Relaxed structures: Fm-3m MgS(100) on F-43m InP(100)

5 cells of MgS(100) on 4 of InP(100), with [031] along [01-1]; the film is strained by +1.6% and +1.6% in the plane and −0.7% along its normal. The learned potential PET-MAD placed the film on the substrate, for up to three pairs of terminations. DFT then relaxed up to 6 Å on each side of the interface, with the rest of the substrate held and the rest of the film rigid, and the same atoms of each slab alone.

The interface (32 In, 35 Mg, 32 P and 35 S atoms), relaxed in r2SCAN+rVV10:
134
Lattice="0 8.3241 0 -8.3241 0 0 0 0 53.76" pbc="T T F"
In -0.001 0.005 7.054
In -4.163 4.167 7.054
P -4.161 1.784 7.26
P 0.001 2.387 7.262
P -8.323 5.946 7.26
P -4.161 6.549 7.262
In -6.242 2.08 8.815
In -2.084 2.08 8.816
In -6.246 6.242 8.816
In -2.08 6.242 8.815
P -6.236 4.16 10.303
P -2.088 4.161 10.303
P -6.25 8.323 10.303
P -2.074 8.322 10.303
In -4.162 0 11.767
In 0 0 11.767
In -4.162 4.162 11.767
In 0 4.162 11.767
P -4.162 2.081 13.238
P 0 2.081 13.238
P -4.162 6.243 13.238
P 0 6.243 13.238
In -6.243 2.081 14.709
In -2.081 2.081 14.709
In -6.243 6.243 14.709
In -2.081 6.243 14.709
P -6.243 0 16.181
P -2.081 0 16.181
P -6.243 4.162 16.181
P -2.081 4.162 16.181
In -4.162 0 17.653
In 0 0 17.653
In -4.162 4.162 17.653
In 0 4.162 17.653
P -4.162 2.081 19.124
P 0 2.081 19.124
P -4.162 6.243 19.124
P 0 6.243 19.124
In -6.243 2.081 20.596
In -2.081 2.081 20.596
In -6.243 6.243 20.596
In -2.081 6.243 20.596
P -6.243 0 22.067
P -2.081 0 22.067
P -6.243 4.162 22.067
P -2.081 4.162 22.067
In -4.162 0 23.539
In 0 0 23.539
In -4.162 4.162 23.539
In 0 4.162 23.539
P -8.298 2.095 25.038
P -4.184 2.067 25.038
P -8.292 6.235 24.977
P -4.186 6.251 24.977
In -2.076 6.244 26.393
In -2.079 2.083 26.506
In -6.238 6.239 26.487
In -6.24 2.079 26.592
P -2.324 4.221 27.973
P -1.829 8.27 27.97
P -5.884 4.208 28.09
P -6.591 8.27 28.089
In -8.286 4.468 28.532
In -4.188 8.013 28.531
Mg -5.342 4.453 30.909
Mg -7.106 8.014 30.914
S -7.973 5.392 31.032
S -4.476 7.074 31.029
S -6.222 2.071 31.205
S -1.242 0.427 31.308
S -2.879 3.713 31.307
Mg -2.063 6.232 31.326
Mg -3.671 1.33 31.453
Mg -0.449 2.811 31.454
S -5.414 4.601 33.723
S -7.033 7.866 33.722
Mg -1.184 0.383 33.817
Mg -6.223 2.072 33.767
Mg -2.939 3.759 33.816
Mg -7.858 5.422 33.805
S -2.062 6.233 33.825
Mg -4.59 7.044 33.806
S -3.744 1.204 33.877
S -0.379 2.938 33.877
S -1.23 0.407 36.384
Mg -3.727 1.239 36.384
S -6.224 2.071 36.384
Mg -0.398 2.904 36.384
S -2.895 3.736 36.384
Mg -5.392 4.569 36.384
S -7.889 5.401 36.384
Mg -2.062 6.234 36.384
S -4.56 7.066 36.384
Mg -7.057 7.898 36.384
Mg -1.23 0.407 38.956
S -3.727 1.239 38.956
Mg -6.224 2.071 38.956
S -0.398 2.904 38.956
Mg -2.895 3.736 38.956
S -5.392 4.569 38.956
Mg -7.889 5.401 38.956
S -2.062 6.234 38.956
Mg -4.56 7.066 38.956
S -7.057 7.898 38.956
S -1.23 0.407 41.528
Mg -3.727 1.239 41.528
S -6.224 2.071 41.528
Mg -0.398 2.904 41.528
S -2.895 3.736 41.528
Mg -5.392 4.569 41.528
S -7.889 5.401 41.528
Mg -2.062 6.234 41.528
S -4.56 7.066 41.528
Mg -7.057 7.898 41.528
Mg -1.228 0.406 44.143
S -3.728 1.235 44.069
Mg -6.222 2.071 44.143
S -0.398 2.9 44.069
Mg -2.893 3.736 44.143
S -5.393 4.565 44.069
Mg -7.887 5.4 44.143
S -2.063 6.23 44.069
Mg -4.558 7.065 44.143
S -7.058 7.895 44.069
Mg -3.728 1.239 46.557
Mg -0.398 2.904 46.557
Mg -5.393 4.568 46.557
Mg -2.063 6.233 46.557
Mg -7.057 7.898 46.557
S -1.23 0.403 46.735
S -6.225 2.068 46.735
S -2.895 3.733 46.735
S -7.89 5.397 46.735
S -4.56 7.062 46.735

The strained slab of Fm-3m MgS(100) alone (35 Mg and 35 S atoms), relaxed in r2SCAN+rVV10:
70
Lattice="0 8.3241 0 -8.3241 0 0 0 0 28.8" pbc="T T F"
S -1.227 0.405 6.607
S -6.221 2.07 6.607
S -2.892 3.735 6.607
S -7.886 5.399 6.607
S -4.557 7.064 6.607
Mg -3.724 1.239 6.789
Mg -0.395 2.903 6.789
Mg -5.389 4.568 6.789
Mg -2.06 6.233 6.789
Mg -7.054 7.898 6.789
Mg -1.226 0.407 9.211
Mg -6.221 2.072 9.211
Mg -2.891 3.737 9.211
Mg -7.886 5.402 9.211
Mg -4.556 7.067 9.211
S -3.724 1.239 9.275
S -0.394 2.904 9.275
S -5.389 4.569 9.275
S -2.059 6.234 9.275
S -7.053 7.899 9.275
S -1.226 0.411 11.828
Mg -3.723 1.243 11.828
S -6.221 2.076 11.828
Mg -0.394 2.908 11.828
S -2.891 3.74 11.828
Mg -5.388 4.573 11.828
S -7.885 5.405 11.828
Mg -2.059 6.238 11.828
S -4.556 7.07 11.828
Mg -7.053 7.903 11.828
Mg -1.226 0.411 14.4
S -3.723 1.243 14.4
Mg -6.221 2.076 14.4
S -0.394 2.908 14.4
Mg -2.891 3.74 14.4
S -5.388 4.573 14.4
Mg -7.885 5.405 14.4
S -2.059 6.238 14.4
Mg -4.556 7.07 14.4
S -7.053 7.903 14.4
S -1.226 0.411 16.972
Mg -3.723 1.243 16.972
S -6.221 2.076 16.972
Mg -0.394 2.908 16.972
S -2.891 3.74 16.972
Mg -5.388 4.573 16.972
S -7.885 5.405 16.972
Mg -2.059 6.238 16.972
S -4.556 7.07 16.972
Mg -7.053 7.903 16.972
S -3.724 1.24 19.514
S -0.394 2.904 19.514
S -5.389 4.569 19.514
S -2.059 6.234 19.514
S -7.054 7.899 19.514
Mg -1.224 0.41 19.587
Mg -6.218 2.075 19.587
Mg -2.889 3.74 19.587
Mg -7.883 5.405 19.587
Mg -4.554 7.069 19.587
Mg -3.724 1.243 22.001
Mg -0.394 2.908 22.001
Mg -5.389 4.572 22.001
Mg -2.059 6.237 22.001
Mg -7.053 7.902 22.001
S -1.226 0.407 22.179
S -6.221 2.072 22.179
S -2.891 3.737 22.179
S -7.886 5.402 22.179
S -4.556 7.066 22.179

The interface (32 In, 35 Mg, 32 P and 35 S atoms), relaxed in r2SCAN+rVV10:
134
Lattice="0 8.3241 0 -8.3241 0 0 0 0 56" pbc="T T F"
P -4.158 2.026 7.257
P -8.32 6.188 7.257
In -5.768 2.087 9.08
In -2.56 2.091 9.09
In -1.606 6.25 9.08
In -6.722 6.253 9.09
P -6.248 0.008 10.491
P -2.081 0.005 10.488
P -6.243 4.167 10.488
P -2.086 4.17 10.491
In -0.003 0.025 11.987
In -0.002 4.137 11.982
In -4.165 4.187 11.987
In -4.164 8.3 11.982
P -4.162 2.081 13.451
P 0 2.081 13.451
P -4.162 6.243 13.451
P 0 6.243 13.451
In -6.243 2.081 14.922
In -2.081 2.081 14.922
In -6.243 6.243 14.922
In -2.081 6.243 14.922
P -6.243 0 16.394
P -2.081 0 16.394
P -6.243 4.162 16.394
P -2.081 4.162 16.394
In -4.162 0 17.866
In 0 0 17.866
In -4.162 4.162 17.866
In 0 4.162 17.866
P -4.162 2.081 19.337
P 0 2.081 19.337
P -4.162 6.243 19.337
P 0 6.243 19.337
In -6.243 2.081 20.808
In -2.081 2.081 20.808
In -6.243 6.243 20.808
In -2.081 6.243 20.808
P -6.243 0 22.28
P -2.081 0 22.28
P -6.243 4.162 22.28
P -2.081 4.162 22.28
In -4.162 0 23.752
In 0 0 23.752
In -4.162 4.162 23.752
In 0 4.162 23.752
P -4.162 2.081 25.223
P 0 2.081 25.223
P -4.162 6.243 25.223
P 0 6.243 25.223
In -2.104 6.242 26.645
In -6.228 2.069 26.724
In -2.089 2.094 26.707
In -6.231 6.244 26.722
P -2.107 8.272 28.113
P -6.103 4.168 28.239
P -2.15 4.228 28.156
P -6.052 8.298 28.255
In -8.262 0.376 29.337
In -8.296 3.793 29.366
In -3.955 0.415 29.896
In -4.045 3.774 29.916
P -0.913 2.061 30.801
P -3.655 6.215 31.172
S -4.809 6.47 33.018
S -6.23 1.435 33.243
Mg -0.388 2.309 33.235
S -7.903 4.849 33.173
Mg -2.001 5.612 33.189
Mg -3.744 0.786 33.345
S -3.034 3.218 33.297
S -1.358 8.107 33.312
Mg -5.496 3.892 33.376
Mg -7.263 7.369 33.351
Mg -6.284 1.469 35.798
S -0.449 2.32 35.822
Mg -2.948 3.167 35.808
Mg -7.96 4.809 35.777
S -2.137 5.646 35.821
S -7.065 7.283 35.84
Mg -1.307 8.14 35.815
S -3.799 0.623 35.86
S -5.465 4.008 35.868
Mg -4.577 6.463 35.88
Mg -3.783 0.647 38.409
S -6.28 1.479 38.409
Mg -0.453 2.312 38.409
S -2.951 3.144 38.409
Mg -5.448 3.977 38.409
S -7.945 4.809 38.409
Mg -2.118 5.641 38.409
S -4.615 6.474 38.409
Mg -7.113 7.306 38.409
S -1.286 8.139 38.409
S -3.783 0.647 40.981
Mg -6.28 1.479 40.981
S -0.453 2.312 40.981
Mg -2.951 3.144 40.981
S -5.448 3.977 40.981
Mg -7.945 4.809 40.981
S -2.118 5.641 40.981
Mg -4.615 6.474 40.981
S -7.113 7.306 40.981
Mg -1.286 8.139 40.981
Mg -3.783 0.647 43.552
S -6.28 1.479 43.552
Mg -0.453 2.312 43.552
S -2.951 3.144 43.552
Mg -5.448 3.977 43.552
S -7.945 4.809 43.552
Mg -2.118 5.641 43.552
S -4.615 6.474 43.552
Mg -7.113 7.306 43.552
S -1.286 8.139 43.552
S -3.784 0.643 46.094
S -0.454 2.308 46.094
S -5.449 3.973 46.094
S -2.119 5.638 46.094
S -7.113 7.303 46.094
Mg -6.278 1.479 46.168
Mg -2.949 3.144 46.168
Mg -7.943 4.808 46.168
Mg -4.613 6.473 46.168
Mg -1.284 8.138 46.168
Mg -3.784 0.646 48.582
Mg -0.454 2.311 48.582
Mg -5.448 3.976 48.582
Mg -2.119 5.641 48.582
Mg -7.113 7.306 48.582
S -6.281 1.476 48.76
S -2.951 3.14 48.76
S -7.945 4.805 48.76
S -4.616 6.47 48.76
S -1.286 8.135 48.76
